Relaxed structures from a DFT study of SiH4 adsorbed on Ni/Si-terminated NiSi(111) precovered with 1.9 (Cp) per nm²

They can include metastable forms and reference structures, such as a clean host or a free molecule. Learned potentials proposed many of the starting structures, and made any amorphous part.

A slab (C15H19Ni56Si65), relaxed in rev-vdW-DF2 with the first 68 atoms held:
155
Lattice="12.7812 0 0 -2.3901 12.0786 0 0 0 27.5" pbc="T T F"
Si 12.391 1.375 6
Si 5.402 4.395 6
Si 11.195 7.415 6
Si 4.207 10.434 6
Ni 7.761 0.351 6.214
Ni 0.773 3.371 6.214
Ni 6.566 6.391 6.214
Ni -0.422 9.41 6.214
Si 2.795 2.331 6.349
Si 8.588 5.351 6.349
Si 1.6 8.37 6.349
Si 7.393 11.39 6.349
Si 8.068 2.721 6.425
Si 1.08 5.741 6.425
Si 6.873 8.76 6.425
Si -0.115 11.78 6.425
Ni 10.09 1.681 6.56
Ni 3.102 4.701 6.56
Ni 8.895 7.721 6.56
Ni 1.907 10.74 6.56
Si 5.46 0.657 6.774
Si 11.253 3.677 6.774
Si 4.265 6.697 6.774
Si 10.058 9.716 6.774
Ni 4.741 2.824 7.511
Ni 10.534 5.844 7.511
Ni 3.546 8.863 7.511
Ni 9.339 11.883 7.511
Ni 1.213 1.257 7.78
Ni 7.007 4.277 7.78
Ni 0.018 7.296 7.78
Ni 5.811 10.316 7.78
Si 7.483 0.404 8.517
Si 0.494 3.424 8.517
Si 6.288 6.443 8.517
Si -0.701 9.463 8.517
Ni 8.646 2.4 8.731
Ni 1.658 5.42 8.731
Ni 7.451 8.439 8.731
Ni 0.463 11.459 8.731
Si 10.668 1.36 8.866
Si 3.16 1.75 8.942
Si 3.68 4.379 8.866
Si 8.953 4.77 8.942
Si 9.473 7.399 8.866
Si 1.965 7.789 8.942
Si 2.485 10.419 8.866
Si 7.758 10.809 8.942
Ni 5.182 0.71 9.077
Ni 10.975 3.73 9.077
Ni 3.987 6.749 9.077
Ni 9.78 9.769 9.077
Si 6.345 2.706 9.291
Si -0.643 5.725 9.291
Si 5.15 8.745 9.291
Si -1.838 11.765 9.291
Ni -0.167 1.853 10.028
Ni 5.627 4.873 10.028
Ni -1.362 7.892 10.028
Ni 4.432 10.912 10.028
Ni 9.087 0.286 10.296
Ni 2.099 3.305 10.296
Ni 7.892 6.325 10.296
Ni 0.903 9.345 10.296
Si 8.368 2.453 11.033
Si 1.38 5.472 11.033
Si 7.173 8.492 11.033
Si 0.185 11.512 11.033
Ni 9.529 4.446 11.232
Ni 3.728 1.447 11.25
Ni 2.551 7.491 11.268
Ni 8.339 10.512 11.26
Si 5.74 0.394 11.405
Si 11.048 0.763 11.422
Si 11.538 3.397 11.386
Si 4.576 6.411 11.402
Si 10.321 9.413 11.421
Si 2.841 9.862 11.422
Si 4.061 3.785 11.49
Si 9.838 6.787 11.481
Ni 6.09 2.74 11.602
Ni -0.904 5.739 11.566
Ni 4.857 8.772 11.559
Ni -2.104 11.771 11.565
Si 0.267 7.749 11.733
Si 1.46 1.721 11.818
Si 7.24 4.761 11.773
Si 6.07 10.756 11.786
Ni 6.505 6.93 12.54
Ni 7.651 0.861 12.606
Ni 0.66 3.906 12.614
Ni -0.556 9.939 12.598
Ni 9.918 2.288 12.784
Ni 2.978 5.399 12.799
Ni 1.735 11.408 12.81
Ni 8.748 8.327 12.851
Ni 11.586 0.36 13.621
Si 3.446 1.419 13.642
Si 9.204 4.329 13.635
Ni 3.287 9.455 13.618
Ni 4.64 3.465 13.724
Ni 10.425 6.369 13.698
Si 2.163 7.411 13.651
Si 8.025 10.399 13.664
Si 11.805 2.716 13.933
Ni -0.124 7.701 13.886
Si 5.226 8.348 13.927
Ni 1.107 1.732 14.038
Ni 6.88 4.761 13.955
Si 4.91 5.858 14.03
Si 10.633 8.71 14.045
Ni 5.676 10.598 13.964
Si -1.408 11.58 13.995
Si 3.663 11.747 13.973
Si 6.852 2.541 14.057
Si -0.201 5.495 14.078
Si 9.35 0.573 14.201
Si 2.403 3.73 14.197
Si 8.202 6.565 14.228
Si 1.091 9.717 14.231
C 7.173 1.601 15.738
C -1.093 10.737 15.729
C 6.212 0.38 15.779
C 12.014 3.345 15.754
C 0.181 4.58 15.772
C 10.767 9.492 15.833
C 8.598 0.991 15.932
C 1.625 4.006 15.929
C 0.346 10.178 15.964
H 5.236 0.601 16.238
C 0.1 2.187 16.173
H 9.768 9.715 16.241
C 1.42 2.55 16.266
H 11.081 3.475 16.321
C 4.627 11.383 16.449
H 12.473 1.216 16.453
H 9.264 1.639 16.523
H 1.001 10.894 16.486
H -1.335 11.46 16.53
C 5.936 11.721 16.539
H 2.221 1.906 16.634
H 6.953 2.302 16.565
H 2.256 4.563 16.638
H -0.055 5.258 16.609
C -1.197 8.514 16.628
C 0.095 8.896 16.708
H 4.203 10.429 16.767
H 11.176 7.58 17.018
H 6.722 11.084 16.951
H 0.894 8.317 17.177
H 9.295 3.234 18.501
H 10.362 1.176 19.231
Si 9.805 2.483 19.684
H 10.877 3.278 20.345
H 8.692 2.243 20.643
